Relaxed structures: P4/mmm TiAlN2(001) [rock salt (100)] on Fm-3m TaN(100)

10 cells of TiAlN2(001) on 9 of TaN(100), with [3-10] along [011]; the film is strained by +0.7% and +0.7% in the plane and −0.2% along its normal. The learned potential PET-MAD placed the film on the substrate, for up to three pairs of terminations. DFT then relaxed up to 6 Å on each side of the interface, with the rest of the substrate held and the rest of the film rigid, and the same atoms of each slab alone.

The interface (30 Al, 114 N, 54 Ta and 30 Ti atoms), relaxed in r2SCAN+rVV10:
228
Lattice="9.3095 0 0 0 9.3095 0 0 0 38.4" pbc="T T F"
N 2.826 3.003 7.068
N 5.929 3.003 7.068
N 9.032 3.003 7.068
N 2.826 6.106 7.068
N 5.929 6.106 7.068
N 9.032 6.106 7.068
N 2.826 9.209 7.068
N 5.929 9.209 7.068
N 9.032 9.209 7.068
Ta 1.272 1.448 7.429
Ta 4.376 1.448 7.429
Ta 7.479 1.448 7.429
Ta 1.272 4.551 7.429
Ta 4.376 4.551 7.429
Ta 7.479 4.551 7.429
Ta 1.272 7.654 7.429
Ta 4.376 7.654 7.429
Ta 7.479 7.654 7.429
Ta 2.865 3.025 9.354
Ta 5.969 3.025 9.354
Ta 9.072 3.025 9.354
Ta 2.865 6.128 9.354
Ta 5.969 6.128 9.354
Ta 9.072 6.128 9.354
Ta 2.865 9.231 9.354
Ta 5.969 9.231 9.354
Ta 9.072 9.231 9.354
N 1.314 1.476 9.605
N 4.418 1.476 9.605
N 7.521 1.476 9.605
N 1.314 4.58 9.605
N 4.418 4.58 9.605
N 7.521 4.58 9.605
N 1.314 7.683 9.605
N 4.418 7.683 9.605
N 7.521 7.683 9.605
N 2.802 3.011 11.609
N 5.905 3.011 11.609
N 9.009 3.011 11.609
N 2.802 6.114 11.609
N 5.905 6.114 11.609
N 9.009 6.114 11.609
N 2.802 9.217 11.609
N 5.905 9.217 11.609
N 9.009 9.217 11.609
Ta 1.259 1.462 11.82
Ta 4.362 1.462 11.82
Ta 7.465 1.462 11.82
Ta 1.259 4.565 11.82
Ta 4.362 4.565 11.82
Ta 7.465 4.565 11.82
Ta 1.259 7.668 11.82
Ta 4.362 7.668 11.82
Ta 7.465 7.668 11.82
Ta 3.094 0.161 13.78
Ta 6.215 0.161 13.786
Ta 9.284 0.174 13.78
Ta 3.059 3.306 13.784
Ta 6.216 3.275 13.793
Ta 9.275 3.289 13.803
Ta 3.076 6.361 13.787
Ta 6.218 6.355 13.791
Ta 9.286 6.371 13.807
N 4.632 1.733 13.975
N 4.649 7.905 14.018
N 1.52 1.723 14.053
N 7.737 1.724 14.146
N 4.644 4.812 14.116
N 1.515 7.923 14.089
N 7.744 7.905 14.147
N 1.495 4.814 14.154
N 7.738 4.813 14.204
N 3.111 0.121 15.979
N 6.094 0.084 16.02
N 9.24 0.137 16.031
N 3.045 3.195 16.017
N 2.953 6.313 15.992
Ta 4.604 1.649 16.133
N 6.095 3.254 16.129
N 6.158 6.372 16.131
Ta 1.474 1.636 16.236
N 9.224 3.226 16.203
N 9.245 6.309 16.214
Ta 4.534 7.788 16.203
Ta 4.543 4.839 16.321
Ta 1.497 7.903 16.291
Ta 7.639 1.668 16.36
Ta 1.494 4.744 16.398
Ta 7.594 4.772 16.446
Ta 7.707 7.903 16.371
Ta 2.852 0.125 18.238
Ta 6.16 0.173 18.233
N 4.526 1.675 18.201
Ta 3.126 3.276 18.239
Ta 3.123 6.341 18.231
Ta 9.176 0.111 18.258
N 4.622 7.947 18.285
N 1.484 1.631 18.424
Ta 6.345 3.053 18.452
Ta 0.316 3.362 18.491
Ta 6.088 6.123 18.451
Ta 9.156 6.612 18.497
N 7.983 1.725 18.629
N 4.625 4.604 18.618
N 7.873 4.752 18.591
N 1.5 5.123 18.63
N 1.512 7.91 18.585
N 7.396 7.875 18.639
Ti 7.832 4.755 20.6
Ti 1.565 5.705 20.64
Ti 8.835 1.817 20.681
Ti 4.92 3.874 20.665
Ti 6.979 7.782 20.661
N 0.421 3.774 20.828
N 6.046 5.793 20.815
N 8.902 6.642 20.791
Ti 0.622 8.492 20.756
Ti 5.981 1.126 20.932
Ti 2.279 2.82 20.884
N 6.883 2.953 20.867
Ti 4.179 6.711 20.887
Ti 3.309 0.134 21.072
N 4.164 1.973 21.11
N 5.103 8.528 21.118
N 7.906 0.136 21.151
N 1.385 1.044 21.165
N 3.227 4.787 21.173
N 2.367 7.577 21.169
Al 8.835 6.633 22.807
Al 6.968 2.961 22.903
Al 0.414 3.86 22.852
N 7.894 4.796 22.937
Al 6.067 5.714 22.874
Al 7.921 0.115 23.043
Al 4.188 2.043 23.047
N 8.798 2.044 23.027
N 5.146 3.872 23.022
N 1.318 5.69 23.024
N 6.994 7.529 23.011
N 3.231 0.135 23.134
Al 1.337 1.062 23.057
N 6.047 1.067 23.075
N 2.298 2.937 23.066
Al 3.234 4.786 23.055
N 4.216 6.63 23.067
Al 2.276 7.542 23.061
N 0.44 8.475 23.058
Al 5.16 8.478 23.051
Ti 3.252 0.144 25.111
N 7.901 0.132 25.132
N 1.343 1.055 25.135
Ti 6 1.064 25.103
N 4.177 2.026 25.135
Ti 8.814 2.055 25.103
Ti 2.304 2.897 25.105
N 6.97 2.92 25.148
Ti 5.159 3.865 25.109
N 3.24 4.791 25.134
Ti 7.903 4.802 25.094
Ti 1.303 5.691 25.104
Ti 4.194 6.672 25.105
N 2.313 7.544 25.134
Ti 6.996 7.512 25.108
Ti 0.462 8.48 25.113
N 5.138 8.498 25.135
N 0.451 3.849 25.158
N 6.029 5.709 25.155
N 8.829 6.651 25.174
N 3.243 0.128 27.203
Al 7.897 0.128 27.203
Al 1.381 1.059 27.203
N 6.035 1.059 27.203
Al 4.173 1.99 27.203
N 8.828 1.99 27.203
N 2.312 2.921 27.203
Al 6.966 2.921 27.203
Al 0.45 3.852 27.203
N 5.104 3.852 27.203
Al 3.243 4.783 27.203
N 7.897 4.783 27.203
N 1.381 5.714 27.203
Al 6.035 5.714 27.203
N 4.173 6.645 27.203
Al 8.828 6.645 27.203
Al 2.312 7.576 27.203
N 6.966 7.576 27.203
N 0.45 8.507 27.203
Al 5.104 8.507 27.203
Ti 3.241 0.128 29.277
N 7.896 0.128 29.27
N 1.38 1.059 29.27
Ti 6.034 1.059 29.277
N 4.173 1.99 29.27
Ti 8.827 1.99 29.277
Ti 2.311 2.921 29.277
N 6.965 2.921 29.27
N 0.449 3.852 29.27
Ti 5.103 3.852 29.277
N 3.242 4.783 29.27
Ti 7.896 4.783 29.277
Ti 1.38 5.714 29.277
N 6.035 5.714 29.27
Ti 4.172 6.645 29.277
N 8.827 6.645 29.27
N 2.311 7.576 29.27
Ti 6.965 7.576 29.277
Ti 0.449 8.507 29.277
N 5.104 8.507 29.27
Al 7.898 0.131 31.336
Al 1.381 1.062 31.336
Al 4.174 1.993 31.336
Al 6.967 2.924 31.336
Al 0.45 3.855 31.336
Al 3.243 4.785 31.336
Al 6.036 5.716 31.336
Al 8.829 6.647 31.336
Al 2.312 7.578 31.336
Al 5.105 8.509 31.336
N 3.236 0.128 31.424
N 6.029 1.059 31.424
N 8.822 1.99 31.424
N 2.306 2.921 31.424
N 5.098 3.852 31.424
N 7.891 4.783 31.424
N 1.375 5.714 31.424
N 4.168 6.645 31.424
N 6.96 7.576 31.424
N 0.444 8.507 31.424

The strained slab of P4/mmm TiAlN2(001) [rock salt (100)] alone (30 Al, 60 N and 30 Ti atoms), relaxed in r2SCAN+rVV10:
120
Lattice="9.3095 0 0 0 9.3095 0 0 0 24" pbc="T T F"
N 1.052 0.873 6.747
N 3.844 1.804 6.747
N 6.637 2.735 6.747
N 0.12 3.666 6.747
N 2.913 4.597 6.747
N 5.706 5.528 6.747
N 8.499 6.459 6.747
N 1.982 7.39 6.747
N 4.775 8.321 6.747
N 7.568 9.252 6.747
Ti 5.706 0.873 6.791
Ti 8.499 1.804 6.791
Ti 1.982 2.735 6.791
Ti 4.775 3.666 6.791
Ti 7.568 4.597 6.791
Ti 1.052 5.528 6.791
Ti 3.844 6.459 6.791
Ti 6.637 7.39 6.791
Ti 0.12 8.321 6.791
Ti 2.913 9.252 6.791
Al 1.052 0.873 8.825
N 5.707 0.873 8.811
Al 3.845 1.804 8.825
N 8.499 1.804 8.811
N 1.983 2.735 8.811
Al 6.637 2.735 8.825
Al 0.121 3.666 8.825
N 4.775 3.666 8.811
Al 2.914 4.597 8.825
N 7.568 4.597 8.811
N 1.052 5.528 8.811
Al 5.706 5.528 8.825
N 3.845 6.459 8.811
Al 8.499 6.459 8.825
Al 1.983 7.39 8.825
N 6.637 7.39 8.811
N 0.121 8.321 8.811
Al 4.776 8.321 8.825
N 2.913 9.252 8.811
Al 7.568 9.252 8.825
N 1.052 0.873 10.894
Ti 5.707 0.873 10.9
N 3.845 1.804 10.894
Ti 8.5 1.804 10.9
Ti 1.983 2.735 10.9
N 6.638 2.735 10.894
N 0.121 3.666 10.894
Ti 4.776 3.666 10.9
N 2.914 4.597 10.894
Ti 7.569 4.597 10.9
Ti 1.052 5.528 10.9
N 5.707 5.528 10.894
Ti 3.845 6.459 10.9
N 8.5 6.459 10.894
N 1.983 7.39 10.894
Ti 6.638 7.39 10.9
Ti 0.121 8.321 10.9
N 4.776 8.321 10.894
Ti 2.914 9.252 10.9
N 7.569 9.252 10.894
Al 1.053 0.873 12.983
N 5.707 0.873 12.983
Al 3.845 1.804 12.983
N 8.5 1.804 12.983
N 1.983 2.735 12.983
Al 6.638 2.735 12.983
Al 0.122 3.666 12.983
N 4.776 3.666 12.983
Al 2.914 4.597 12.983
N 7.569 4.597 12.983
N 1.053 5.528 12.983
Al 5.707 5.528 12.983
N 3.845 6.459 12.983
Al 8.5 6.459 12.983
Al 1.983 7.39 12.983
N 6.638 7.39 12.983
N 0.122 8.321 12.983
Al 4.776 8.321 12.983
N 2.914 9.252 12.983
Al 7.569 9.252 12.983
N 1.052 0.873 15.05
Ti 5.706 0.873 15.057
N 3.845 1.804 15.05
Ti 8.499 1.804 15.057
Ti 1.982 2.735 15.057
N 6.637 2.735 15.05
N 0.121 3.666 15.05
Ti 4.775 3.666 15.057
N 2.914 4.597 15.05
Ti 7.568 4.597 15.057
Ti 1.052 5.528 15.057
N 5.706 5.528 15.05
Ti 3.844 6.459 15.057
N 8.499 6.459 15.05
N 1.983 7.39 15.05
Ti 6.637 7.39 15.057
Ti 0.121 8.32 15.057
N 4.776 8.321 15.05
Ti 2.913 9.252 15.057
N 7.568 9.252 15.05
Al 1.053 0.876 17.116
Al 3.846 1.807 17.116
Al 6.638 2.738 17.116
Al 0.122 3.669 17.116
Al 2.915 4.599 17.116
Al 5.708 5.53 17.116
Al 8.5 6.461 17.116
Al 1.984 7.392 17.116
Al 4.777 8.323 17.116
Al 7.569 9.254 17.116
N 5.701 0.873 17.204
N 8.494 1.804 17.204
N 1.977 2.735 17.204
N 4.77 3.666 17.204
N 7.563 4.597 17.204
N 1.046 5.528 17.204
N 3.839 6.459 17.204
N 6.632 7.39 17.204
N 0.116 8.321 17.204
N 2.908 9.252 17.204

The interface (30 Al, 114 N, 54 Ta and 30 Ti atoms), relaxed in r2SCAN+rVV10:
228
Lattice="9.3095 0 0 0 9.3095 0 0 0 38.4" pbc="T T F"
N 2.826 3.003 7.175
N 5.929 3.003 7.175
N 9.032 3.003 7.175
N 2.826 6.106 7.175
N 5.929 6.106 7.175
N 9.032 6.106 7.175
N 2.826 9.209 7.175
N 5.929 9.209 7.175
N 9.032 9.209 7.175
Ta 1.272 1.448 7.536
Ta 4.376 1.448 7.536
Ta 7.479 1.448 7.536
Ta 1.272 4.551 7.536
Ta 4.376 4.551 7.536
Ta 7.479 4.551 7.536
Ta 1.272 7.654 7.536
Ta 4.376 7.654 7.536
Ta 7.479 7.654 7.536
Ta 2.865 3.025 9.461
Ta 5.969 3.025 9.461
Ta 9.072 3.025 9.461
Ta 2.865 6.128 9.461
Ta 5.969 6.128 9.461
Ta 9.072 6.128 9.461
Ta 2.865 9.231 9.461
Ta 5.969 9.231 9.461
Ta 9.072 9.231 9.461
N 1.314 1.476 9.712
N 4.418 1.476 9.712
N 7.521 1.476 9.712
N 1.314 4.58 9.712
N 4.418 4.58 9.712
N 7.521 4.58 9.712
N 1.314 7.683 9.712
N 4.418 7.683 9.712
N 7.521 7.683 9.712
N 2.802 3.011 11.716
N 5.905 3.011 11.716
N 9.009 3.011 11.716
N 2.802 6.114 11.716
N 5.905 6.114 11.716
N 9.009 6.114 11.716
N 2.802 9.217 11.716
N 5.905 9.217 11.716
N 9.009 9.217 11.716
Ta 1.259 1.462 11.927
Ta 4.362 1.462 11.927
Ta 7.465 1.462 11.927
Ta 1.259 4.565 11.927
Ta 4.362 4.565 11.927
Ta 7.465 4.565 11.927
Ta 1.259 7.668 11.927
Ta 4.362 7.668 11.927
Ta 7.465 7.668 11.927
Ta 3.114 0.161 13.898
Ta 6.194 0.164 13.915
Ta 9.283 0.166 13.899
Ta 6.203 3.25 13.899
Ta 3.114 3.264 13.881
Ta 9.295 3.263 13.882
Ta 3.113 6.364 13.883
Ta 6.202 6.387 13.894
Ta 9.294 6.382 13.879
N 1.534 4.819 14.136
N 1.544 1.702 14.168
N 4.662 4.815 14.18
N 7.738 4.815 14.179
N 1.536 7.921 14.174
N 4.641 1.713 14.263
N 7.744 1.702 14.255
N 4.638 7.914 14.252
N 7.733 7.912 14.256
N 9.277 3.156 16.117
N 3.049 3.278 16.139
N 2.969 6.321 16.146
N 9.231 6.284 16.137
N 3.036 0.129 16.21
N 6.149 0.115 16.187
N 9.279 0.096 16.216
N 6.155 3.242 16.211
N 6.146 6.31 16.224
Ta 1.417 4.728 16.33
Ta 1.52 1.665 16.37
Ta 7.702 4.726 16.374
Ta 4.551 4.801 16.377
Ta 1.486 7.843 16.384
Ta 4.587 1.689 16.48
Ta 7.713 1.658 16.482
Ta 4.57 7.86 16.481
Ta 7.71 7.857 16.482
Ta 9.109 3.432 18.347
Ta 2.914 3.07 18.373
N 1.53 4.833 18.428
Ta 3.277 6.176 18.405
Ta 0.14 6.555 18.379
Ta 6.178 0.151 18.468
Ta 9.161 0.428 18.456
N 1.473 1.633 18.511
Ta 5.885 3.121 18.464
N 4.737 4.761 18.506
N 7.685 4.866 18.518
Ta 6.455 6.461 18.462
N 1.586 7.964 18.525
Ta 3.185 9.173 18.457
N 7.573 1.865 18.84
N 4.796 7.763 18.831
N 7.87 8.078 18.848
N 4.467 1.528 18.853
N 6.198 0.155 20.779
Al 4.364 1.286 20.827
Al 7.3 1.925 20.818
N 5.458 3.014 20.84
N 3.899 5.927 20.849
N 6.81 6.533 20.83
Al 4.972 7.594 20.805
Al 7.954 8.265 20.806
N 3.297 8.812 20.823
N 9.105 0.952 20.862
N 0.359 7.271 20.885
N 2.508 2.211 20.978
N 8.172 3.789 20.989
Al 3.262 4.075 21.013
Al 1.635 0.417 21.051
Al 0.688 2.986 21.111
Al 6.368 4.674 21.059
Al 2.149 6.607 21.094
N 1.45 4.767 21.168
Al 8.996 5.525 21.16
Ti 6.175 0.14 22.948
N 1.506 0.159 23.049
Ti 8.902 0.99 23.025
N 4.31 1.113 23.028
N 7.108 1.992 23.04
Ti 5.264 2.92 23.015
Ti 4.21 5.773 23.017
Ti 6.983 6.711 23.014
N 5.159 7.616 22.998
N 7.985 8.478 22.989
Ti 3.389 8.598 23.004
Ti 2.489 2.117 23.099
N 0.587 2.883 23.134
Ti 8.069 3.783 23.129
N 3.421 3.913 23.078
N 6.16 4.799 23.051
N 8.88 5.691 23.144
N 2.367 6.735 23.1
Ti 0.481 7.57 23.054
Ti 1.522 4.788 23.172
Al 1.494 0.148 25.103
N 6.147 0.144 25.113
Al 4.304 1.081 25.128
N 8.935 1.05 25.136
Al 7.075 1.983 25.14
N 5.228 2.943 25.131
Al 6.137 4.809 25.103
Al 8.908 5.735 25.143
N 4.281 5.753 25.129
Al 2.414 6.699 25.135
N 7.048 6.674 25.129
N 0.535 7.601 25.139
Al 5.202 7.609 25.126
N 3.356 8.544 25.125
Al 7.987 8.519 25.146
N 2.443 2.013 25.163
Al 0.57 2.907 25.162
N 8.004 3.849 25.171
Al 3.388 3.89 25.162
N 1.499 4.805 25.196
N 1.489 0.148 27.23
Ti 6.144 0.148 27.23
N 4.282 1.079 27.23
Ti 8.937 1.079 27.23
Ti 2.42 2.01 27.23
N 7.075 2.01 27.23
N 0.558 2.941 27.23
Ti 5.213 2.941 27.23
N 3.351 3.872 27.23
Ti 8.006 3.872 27.23
Ti 1.489 4.803 27.23
N 6.144 4.803 27.23
Ti 4.282 5.734 27.23
N 8.937 5.734 27.23
N 2.42 6.665 27.23
Ti 7.075 6.665 27.23
Ti 0.558 7.596 27.23
N 5.213 7.596 27.23
Ti 3.351 8.527 27.23
N 8.006 8.527 27.23
Al 1.489 0.148 29.3
N 6.142 0.148 29.3
Al 4.282 1.079 29.3
N 8.935 1.079 29.3
N 2.419 2.01 29.3
Al 7.075 2.01 29.3
Al 0.558 2.941 29.3
N 5.212 2.941 29.3
Al 3.351 3.872 29.3
N 8.004 3.872 29.3
N 1.488 4.803 29.3
Al 6.144 4.803 29.3
N 4.28 5.734 29.3
Al 8.937 5.734 29.3
Al 2.42 6.665 29.3
N 7.073 6.665 29.3
N 0.557 7.595 29.3
Al 5.213 7.596 29.3
N 3.35 8.527 29.3
Al 8.006 8.527 29.3
N 1.484 0.148 31.343
Ti 6.138 0.147 31.297
N 4.277 1.079 31.343
Ti 8.931 1.077 31.297
Ti 2.414 2.009 31.297
N 7.069 2.01 31.343
N 0.553 2.941 31.343
Ti 5.207 2.939 31.297
N 3.346 3.871 31.343
Ti 8 3.87 31.297
Ti 1.483 4.801 31.297
N 6.138 4.802 31.343
Ti 4.276 5.732 31.297
N 8.931 5.733 31.343
N 2.415 6.664 31.343
Ti 7.069 6.663 31.297
Ti 0.552 7.594 31.297
N 5.207 7.595 31.343
Ti 3.345 8.525 31.297
N 8 8.526 31.343

The strained slab of P4/mmm TiAlN2(001) [rock salt (100)] alone (30 Al, 60 N and 30 Ti atoms), relaxed in r2SCAN+rVV10:
120
Lattice="9.3095 0 0 0 9.3095 0 0 0 24" pbc="T T F"
N 8.762 0.922 6.755
N 2.246 1.853 6.755
N 5.039 2.784 6.755
N 7.831 3.715 6.755
N 1.315 4.646 6.755
N 4.108 5.577 6.755
N 6.901 6.508 6.755
N 0.384 7.439 6.755
N 3.177 8.37 6.755
N 5.97 9.301 6.755
Al 4.108 0.923 6.866
Al 6.901 1.854 6.866
Al 0.384 2.784 6.866
Al 3.177 3.715 6.866
Al 5.97 4.646 6.866
Al 8.763 5.577 6.866
Al 2.246 6.508 6.866
Al 5.039 7.439 6.866
Al 7.832 8.37 6.866
Al 1.315 9.301 6.866
N 4.108 0.922 8.911
Ti 8.763 0.922 8.909
Ti 2.247 1.853 8.909
N 6.901 1.853 8.911
N 0.385 2.784 8.911
Ti 5.039 2.784 8.909
N 3.177 3.715 8.911
Ti 7.832 3.715 8.909
Ti 1.316 4.646 8.909
N 5.97 4.646 8.911
Ti 4.108 5.577 8.909
N 8.763 5.577 8.911
N 2.247 6.508 8.911
Ti 6.901 6.508 8.909
Ti 0.385 7.439 8.909
N 5.039 7.439 8.911
Ti 3.177 8.37 8.909
N 7.832 8.37 8.911
N 1.316 9.301 8.911
Ti 5.97 9.301 8.909
Al 4.109 0.922 10.998
N 8.763 0.922 11.002
N 2.247 1.853 11.002
Al 6.901 1.853 10.998
Al 0.385 2.784 10.998
N 5.04 2.784 11.002
Al 3.178 3.715 10.998
N 7.832 3.715 11.002
N 1.316 4.646 11.002
Al 5.971 4.646 10.998
N 4.109 5.577 11.002
Al 8.763 5.577 10.998
Al 2.247 6.508 10.998
N 6.901 6.508 11.002
N 0.385 7.439 11.002
Al 5.04 7.439 10.998
N 3.178 8.37 11.002
Al 7.832 8.37 10.998
Al 1.316 9.301 10.998
N 5.97 9.301 11.002
N 4.109 0.922 13.089
Ti 8.764 0.922 13.089
Ti 2.247 1.853 13.089
N 6.902 1.853 13.089
N 0.385 2.784 13.089
Ti 5.04 2.784 13.089
N 3.178 3.715 13.089
Ti 7.833 3.715 13.089
Ti 1.316 4.646 13.089
N 5.971 4.646 13.089
Ti 4.109 5.577 13.089
N 8.764 5.577 13.089
N 2.247 6.508 13.089
Ti 6.902 6.508 13.089
Ti 0.385 7.439 13.089
N 5.04 7.439 13.089
Ti 3.178 8.37 13.089
N 7.833 8.37 13.089
N 1.316 9.301 13.089
Ti 5.971 9.301 13.089
Al 4.109 0.922 15.158
N 8.762 0.922 15.158
N 2.246 1.853 15.158
Al 6.902 1.853 15.158
Al 0.385 2.784 15.158
N 5.038 2.784 15.158
Al 3.178 3.715 15.158
N 7.831 3.715 15.158
N 1.315 4.646 15.158
Al 5.971 4.646 15.158
N 4.107 5.577 15.158
Al 8.764 5.577 15.158
Al 2.247 6.508 15.158
N 6.9 6.508 15.158
N 0.384 7.439 15.158
Al 5.04 7.439 15.158
N 3.176 8.37 15.158
Al 7.833 8.37 15.158
Al 1.316 9.301 15.158
N 5.969 9.3 15.158
N 4.103 0.922 17.201
Ti 8.758 0.921 17.156
Ti 2.241 1.852 17.156
N 6.896 1.853 17.201
N 0.38 2.784 17.201
Ti 5.034 2.783 17.156
N 3.172 3.715 17.201
Ti 7.827 3.713 17.156
Ti 1.31 4.644 17.156
N 5.965 4.646 17.201
Ti 4.103 5.575 17.156
N 8.758 5.576 17.201
N 2.241 6.507 17.201
Ti 6.896 6.506 17.156
Ti 0.379 7.437 17.156
N 5.034 7.438 17.201
Ti 3.172 8.368 17.156
N 7.827 8.369 17.201
N 1.311 9.3 17.201
Ti 5.965 9.299 17.156
